Relaxed crystal structures

Mn7Si2O18 (P42/mnm), relaxed in r2SCAN+U:
{"group": "P4_2/mnm", "cell": {"a": 4.348, "c": 25.46}, "sites": [["Mn", "2a", 0, 0, 0], ["Mn", "4e", 0, 0, 0.1085], ["Mn", "4e", 0, 0, 0.2218], ["Mn", "4e", 0, 0, 0.3357], ["Si", "4e", 0, 0, 0.4463], ["O", "4f", 0.3149, 0.3149, 0], ["O", "8j", 0.3107, 0.3107, 0.106], ["O", "8j", 0.3055, 0.3055, 0.2214], ["O", "8j", 0.3053, 0.3053, 0.335], ["O", "8j", 0.2955, 0.2955, 0.4459]]}
